Relaxed surfaces of NaMg4Sn2 (P42/mnm)

Miller indices refer to the conventional cell with roughly a = 8.8 Å, c = 4.7 Å. A slab's termination, or an adsorbate's site, needn't be the most stable one. Unless it was free, the lattice is the bulk crystal's, which may come from another functional.

A (100) slab (16 Mg, 4 Na and 8 Sn atoms), relaxed in r2SCAN with the first 14 atoms held:
28
Lattice="4.7024 0 0 0 8.7812 0 0 0 31.6743" pbc="T T F"
Na 0 0 11.801
Mg 2.351 5.87 12.509
Mg 0 3.682 13.28
Sn 2.351 2.08 13.881
Sn 0 6.471 14.111
Mg 2.351 8.073 14.712
Mg 0 1.48 15.483
Na 2.351 4.391 16.191
Mg 0 7.302 16.899
Mg 2.351 0.708 17.671
Sn 0 2.311 18.271
Sn 2.351 6.701 18.502
Mg 0 5.099 19.102
Mg 2.351 2.911 19.874
Na 2.351 3.919 7.823
Mg 0 7.75 8.494
Mg 2.351 0.656 9.162
Sn 0 2.205 9.273
Sn 2.351 6.578 9.563
Mg 0 5.017 10.358
Mg 2.351 2.946 11.134
Na 0 8.482 20.006
Mg 2.351 6.039 21.39
Mg 2.351 0.095 22.4
Sn 2.351 2.98 22.824
Sn 0 7.392 22.951
Mg 0 4.584 23.067
Mg 0 1.496 23.637

A (100) slab (32 Mg, 8 Na and 16 Sn atoms), relaxed in r2SCAN with the first 30 atoms held:
56
Lattice="8.7812 0 0 0 9.4048 0 0 0 32.3825" pbc="T T F"
Na 0 0 11.801
Na 0 4.702 11.801
Mg 5.87 2.351 12.509
Mg 5.87 7.054 12.509
Mg 3.682 0 13.28
Mg 3.682 4.702 13.28
Sn 2.08 2.351 13.881
Sn 2.08 7.054 13.881
Sn 6.471 0 14.111
Sn 6.471 4.702 14.111
Mg 8.073 2.351 14.712
Mg 8.073 7.054 14.712
Mg 1.48 0 15.483
Mg 1.48 4.702 15.483
Na 4.391 2.351 16.191
Na 4.391 7.054 16.191
Mg 7.302 0 16.899
Mg 7.302 4.702 16.899
Mg 0.708 2.351 17.671
Mg 0.708 7.054 17.671
Sn 2.311 0 18.271
Sn 2.311 4.702 18.271
Sn 6.701 2.351 18.502
Sn 6.701 7.054 18.502
Mg 5.099 0 19.102
Mg 5.099 4.702 19.102
Mg 2.911 2.351 19.874
Mg 2.911 7.054 19.874
Na 0 0 20.582
Na 0 4.702 20.582
Na 3.753 7.054 7.754
Mg 7.724 4.704 8.542
Mg 7.724 9.403 8.542
Mg 0.679 2.351 9.086
Sn 2.121 4.735 9.329
Sn 2.121 9.372 9.329
Mg 0.539 7.054 9.383
Sn 6.446 7.054 9.536
Sn 6.607 2.351 9.627
Mg 4.929 0.062 10.156
Mg 4.929 4.641 10.156
Mg 2.893 2.351 11.087
Mg 2.925 7.054 11.127
Mg 5.857 2.351 21.255
Mg 5.888 7.054 21.295
Mg 3.852 4.764 22.227
Mg 3.852 9.343 22.227
Sn 2.335 2.351 22.847
Sn 2.174 7.054 22.755
Mg 8.242 2.351 23
Sn 6.66 0.033 23.053
Sn 6.66 4.669 23.053
Mg 8.102 7.054 23.296
Mg 1.057 0.002 23.84
Mg 1.057 4.7 23.84
Na 5.028 2.351 24.629

A (301) slab (40 Mg, 10 Na and 20 Sn atoms), relaxed in r2SCAN with the first 24 atoms held:
70
Lattice="8.7812 0 0 0 16.617 0 0 0 27.2449" pbc="T T F"
Mg 1.48 5.29 11.739
Mg 2.911 13.598 11.739
Sn 2.08 2.447 11.857
Sn 2.311 10.756 11.857
Na 4.391 7.66 12.38
Na 0 15.969 12.38
Sn 6.471 4.565 12.903
Sn 6.701 12.873 12.903
Mg 5.87 1.722 13.021
Mg 7.302 10.031 13.021
Mg 3.682 4.126 13.609
Mg 8.073 6.878 13.636
Mg 0.708 12.434 13.609
Mg 5.099 15.187 13.636
Mg 2.911 0.974 14.224
Mg 1.48 9.282 14.224
Sn 2.08 6.439 14.342
Sn 2.311 14.748 14.342
Na 0 3.344 14.865
Na 4.391 11.652 14.865
Sn 6.701 0.249 15.388
Sn 6.471 8.557 15.388
Mg 5.87 5.714 15.506
Mg 7.302 14.023 15.506
Na 4.674 15.914 7.701
Sn 6.421 13.209 7.861
Mg 7.46 1.967 8.117
Sn 6.763 4.623 8.159
Mg 5.961 10.518 8.199
Mg 0.774 4.379 8.599
Mg 3.703 12.689 8.677
Mg 8.094 15.379 8.71
Mg 5.058 6.837 8.888
Sn 2.222 6.706 9.246
Mg 1.35 1.156 9.299
Sn 2.092 14.969 9.276
Mg 3.246 9.428 9.353
Na 8.698 12.1 10.006
Na 4.495 3.571 10.098
Sn 6.386 0.498 10.37
Sn 6.651 8.833 10.361
Mg 7.481 6.069 10.531
Mg 5.862 14.266 10.532
Mg 7.987 2.948 11.022
Mg 0.727 8.472 11.016
Mg 3.609 0.058 11.135
Mg 5.118 11.214 11.182
Mg 8 10.946 16.11
Mg 0.727 16.407 16.063
Mg 5.117 2.532 16.229
Mg 3.597 8.056 16.223
Mg 3.091 4.936 16.714
Mg 1.471 13.355 16.713
Sn 2.26 2.171 16.883
Sn 1.996 10.506 16.874
Na 0.104 7.433 17.147
Na 4.307 15.521 17.239
Mg 7.637 1.576 17.892
Mg 5.74 9.849 17.946
Sn 6.612 4.298 17.999
Sn 6.482 12.652 17.969
Mg 0.667 4.167 18.357
Mg 3.704 12.242 18.535
Mg 5.164 6.626 18.646
Mg 8.093 14.933 18.568
Mg 1.57 0.486 19.046
Sn 2.372 6.381 19.086
Mg 3.07 9.037 19.128
Sn 2.03 14.412 19.384
Na 0.284 11.707 19.544

A (311) slab (40 Mg, 10 Na and 20 Sn atoms), relaxed in r2SCAN with the first 21 atoms held:
70
Lattice="9.9611 0 0 3.3013 15.2241 0 0 0 26.5958" pbc="T T F"
Sn 5.338 9.717 11.122
Mg 1.997 7.464 11.211
Mg 7.796 11.272 11.203
Mg 4.758 12.566 11.172
Mg 3.787 4.807 12.013
Na 8.282 7.627 12.192
Mg 2.816 10.446 12.372
Mg 1.845 2.687 13.212
Mg 8.768 3.981 13.182
Mg 4.606 7.789 13.174
Sn 1.264 5.536 13.262
Sn 8.099 13.237 13.325
Na 5.521 1.708 13.388
Sn 6.245 5.403 13.45
Sn 3.118 13.104 13.513
Mg 9.197 0.729 13.563
Mg 9.738 10.851 13.602
Mg 5.576 14.658 13.594
Mg 11.528 8.193 14.404
Na 6.062 11.013 14.583
Mg 10.557 13.833 14.763
Na 2.99 0.631 7.762
Mg 7.591 3.45 8.179
Sn 9.053 14.154 8.304
Sn 7.382 6.275 8.385
Mg 6.64 12.415 8.386
Mg 9.479 11.393 8.533
Mg 8.456 0.099 8.57
Sn 2.625 6.343 8.605
Sn 4.1 13.65 8.612
Mg 4.475 4.216 8.808
Na 3.126 10.282 8.824
Mg 9.968 7.444 8.932
Mg 7.307 9.206 8.912
Mg 5.872 1.506 9.651
Mg 5.006 7.24 9.74
Na 10.761 4.176 10.036
Mg 0.939 0.505 10.707
Sn 10.322 9.82 10.747
Sn 3.348 2.133 10.814
Mg 6.973 4.684 10.812
Mg 7.376 14.491 10.773
Sn 8.454 2.087 10.863
Na 10.879 13.364 11.117
Na 3.645 5.334 15.469
Mg 12.257 11.191 15.534
Mg 6.534 7.32 15.572
Sn 8.951 8.886 15.614
Mg 9.855 6.086 15.807
Sn 7.545 1.201 15.932
Sn 2.592 1.358 15.943
Sn 4 8.868 15.928
Mg 7.445 14.055 15.94
Mg 10.006 2.691 16.041
Mg 7.161 4.122 16.203
Na 3.573 14.4 16.76
Mg 9.286 11.454 16.904
Mg 5.156 2.01 17.259
Mg 4.337 11.154 17.816
Mg 2.422 3.663 17.94
Mg 7.074 9.467 17.884
Na 11.224 8.792 17.978
Mg 9.902 14.417 17.998
Sn 9.682 4.578 18.188
Mg 4.785 7.435 18.238
Sn 11.671 12.206 18.201
Sn 5.132 4.67 18.338
Sn 6.924 12.388 18.309
Mg 7.558 6.351 18.503
Mg 6.732 15.175 18.568

A (211) slab (32 Mg, 8 Na and 16 Sn atoms), relaxed in r2SCAN with the first 26 atoms held:
56
Lattice="9.9611 0 0 -4.4398 12.0768 0 0 0 25.8508" pbc="T T F"
Sn 2.578 4.928 10.625
Mg 1.567 11.848 10.684
Sn 7.558 4.761 10.783
Mg 0.055 6.268 11.17
Na 0.541 2.499 11.418
Mg 6.977 7.543 11.397
Na 3.301 8.538 11.418
Mg -0.375 9.532 11.44
Mg -3.413 10.807 11.667
Sn 3.484 0.238 12.053
Sn 8.465 0.07 12.211
Mg 5.036 5.228 12.153
Mg 6.826 2.464 12.412
Mg 1.997 5.381 13.438
Sn 0.358 7.774 13.639
Mg 3.787 2.617 13.698
Sn 5.338 7.606 13.798
Mg -2.165 9.114 14.184
Na -1.679 5.345 14.433
Mg 4.758 10.389 14.411
Na 1.081 11.384 14.433
Mg 1.845 0.301 14.454
Mg 8.768 1.576 14.681
Sn 1.264 3.084 15.067
Sn 6.245 2.916 15.226
Mg 2.816 8.074 15.167
Sn -0.486 1.86 7.338
Mg 6.794 0.051 7.441
Sn 4.818 2.072 7.659
Mg 3.825 9.124 8.159
Na -1.505 11.591 8.199
Mg 2.102 2.899 8.263
Mg -0.572 4.608 8.458
Na 5.23 5.448 8.575
Mg 1.688 6.747 8.553
Mg -1.182 7.825 8.678
Sn 1.146 9.645 8.716
Mg 7.247 2.517 9.1
Sn 6.406 9.304 9.133
Mg 4.951 11.921 9.354
Mg 4.261 2.534 10.44
Mg 4.562 5.311 15.411
Mg -0.568 8 16.497
Sn -2.023 10.617 16.718
Mg 1.576 5.327 16.751
Sn 3.237 10.276 17.134
Mg 0.044 0.02 17.173
Mg 7.134 1.098 17.298
Na 3.593 2.397 17.276
Mg -0.566 3.236 17.393
Mg 6.721 4.946 17.588
Na 5.887 8.33 17.652
Mg 0.558 10.798 17.692
Sn 4.005 5.772 18.192
Mg 2.029 7.794 18.409
Sn -0.652 5.985 18.512

A (221) slab (64 Mg, 16 Na and 32 Sn atoms), relaxed in r2SCAN with the first 50 atoms held:
112
Lattice="12.8671 0 0 0.8814 21.7537 0 0 0 25.1836" pbc="T T F"
Mg 12.599 1.631 10.841
Mg 8.109 9.779 10.841
Mg 6.606 12.508 10.841
Mg 2.117 20.656 10.841
Sn 6.575 0.264 11.296
Mg 9.387 1.005 11.292
Mg 0.924 4.677 11.301
Sn 3.736 5.417 11.296
Mg 5.864 7.399 11.292
Na 2.159 8.279 11.296
Mg 11.321 9.159 11.301
Sn 0.582 11.141 11.296
Mg 3.395 11.881 11.292
Mg 7.798 15.554 11.301
Sn 10.61 16.294 11.296
Mg 12.739 18.276 11.292
Na 9.033 19.156 11.296
Mg 5.328 20.036 11.301
Mg 10.579 4.051 11.752
Mg 9.076 6.779 11.752
Mg 4.587 14.927 11.752
Mg 3.083 17.656 11.752
Sn 11.888 6.55 12.456
Sn 5.895 17.427 12.456
Na 6.874 3.787 12.592
Na 0.881 14.664 12.592
Sn 1.86 1.025 12.728
Sn 8.734 11.902 12.728
Mg 4.672 0.796 13.432
Mg 3.169 3.524 13.432
Mg 11.547 11.673 13.432
Mg 10.043 14.401 13.432
Mg 7.884 0.176 13.892
Sn 10.012 2.158 13.887
Mg 12.824 2.898 13.883
Mg 4.361 6.57 13.892
Sn 7.173 7.311 13.887
Mg 9.302 9.292 13.883
Na 5.596 10.173 13.887
Mg 1.891 11.053 13.892
Sn 4.019 13.035 13.887
Mg 6.832 13.775 13.883
Mg 11.235 17.447 13.892
Sn 1.18 18.188 13.887
Mg 3.309 20.169 13.883
Na 12.471 21.05 13.887
Mg 1.149 5.944 14.343
Mg 12.513 8.673 14.343
Mg 8.024 16.821 14.343
Mg 6.52 19.55 14.343
Sn 1.882 8.114 7.178
Sn 8.755 19.016 7.171
Na 0.613 0.339 7.777
Mg 4.471 7.79 8.423
Mg 2.97 10.486 8.428
Mg 11.343 18.653 8.413
Mg 9.848 21.387 8.415
Na 11.451 6.26 8.634
Mg 10.383 2.651 8.727
Sn 0.254 3.455 8.722
Mg 2.113 5.698 8.69
Mg 7.73 7.388 8.709
Mg 12.827 9.561 8.715
Mg 4.387 13.466 8.716
Mg 8.935 16.618 8.714
Na 5.409 17.204 8.669
Mg 1.793 18.237 8.726
Sn 3.939 20.125 8.716
Mg 6.828 20.482 8.69
Sn 9.944 9.137 8.777
Sn 7.056 14.395 8.768
Mg 7.285 2.153 9.246
Mg 5.695 5.015 9.23
Mg 1.285 13.012 9.235
Mg 12.582 15.883 9.25
Sn 8.512 4.709 9.659
Na 10.056 12.612 9.75
Sn 2.532 15.555 9.665
Na 3.359 1.855 9.936
Sn 5.326 10.025 10.138
Sn 12.215 20.908 10.089
Sn 2.429 8.427 15.045
Sn 9.289 19.298 15.095
Na 4.397 16.596 15.247
Na 10.567 5.84 15.434
Sn 5.224 2.897 15.518
Sn 12.111 13.742 15.524
Mg 8.041 2.569 15.933
Mg 6.471 5.44 15.948
Mg 13.337 16.299 15.938
Mg 2.06 13.437 15.954
Sn 0.699 4.057 16.416
Sn 10.678 9.315 16.407
Mg 5.963 0.215 16.457
Na 2.346 1.248 16.515
Mg 11.687 1.834 16.469
Mg 3.368 4.986 16.467
Mg 7.796 8.891 16.469
Mg 12.892 11.064 16.474
Na 9.171 12.191 16.549
Mg 5.643 12.754 16.493
Sn 7.501 14.996 16.462
Mg 10.24 15.8 16.457
Mg 1.809 19.723 16.493
Sn 4.698 20.081 16.467
Mg 4.786 7.966 16.755
Mg 3.285 10.662 16.76
Mg 11.656 18.819 16.769
Mg 10.161 21.553 16.77
Na 7.142 18.113 17.406
Sn 5.874 10.338 18.006
Sn 12.749 21.19 18.012

A (110) slab (32 Mg, 8 Na and 16 Sn atoms), relaxed in r2SCAN:
56
Lattice="9.4048 0 0 0 12.4185 0 0 0 27.2385" pbc="T T F"
Na 1.358 0 7.541
Na 2.301 6.209 7.676
Sn 2.28 3.079 7.971
Sn 2.28 9.34 7.971
Mg 4.822 3.61 9.015
Mg 9.155 3.642 9.017
Mg 4.822 8.808 9.015
Mg 9.155 8.777 9.017
Mg 7.005 1.585 10.011
Mg 7.005 10.833 10.011
Sn 4.732 6.209 10.248
Mg 2.341 1.556 10.349
Sn 9.262 6.209 10.301
Mg 2.341 10.862 10.349
Sn 9.311 0 10.627
Sn 4.736 0 10.724
Mg 2.298 4.638 10.763
Mg 2.298 7.781 10.763
Mg 6.987 4.625 11.137
Mg 6.987 7.793 11.137
Mg 4.791 2.57 12.133
Mg 9.238 2.584 12.088
Mg 4.791 9.849 12.133
Mg 9.238 9.834 12.088
Sn 2.311 3.331 13.398
Sn 2.311 9.087 13.398
Na 7.025 0 13.49
Na 4.628 6.209 13.598
Na 9.33 6.209 13.64
Na 2.322 0 13.748
Sn 7.014 3.331 13.84
Sn 7.014 9.087 13.84
Mg 0.089 2.57 15.106
Mg 0.089 9.849 15.106
Mg 4.535 2.584 15.15
Mg 4.535 9.834 15.15
Mg 2.284 4.625 16.101
Mg 2.284 7.793 16.101
Sn 0.034 0 16.515
Mg 7 4.638 16.476
Mg 7 7.781 16.476
Sn 4.609 0 16.612
Mg 7.044 1.556 16.89
Sn 4.56 6.209 16.937
Mg 7.044 10.862 16.89
Sn 0.029 6.209 16.99
Mg 2.303 1.585 17.228
Mg 2.303 10.833 17.228
Mg 0.119 3.61 18.224
Mg 4.452 3.642 18.222
Mg 0.119 8.808 18.224
Mg 4.452 8.777 18.222
Sn 6.982 3.079 19.268
Sn 6.982 9.34 19.268
Na 7.003 6.209 19.562
Na 6.061 0 19.697
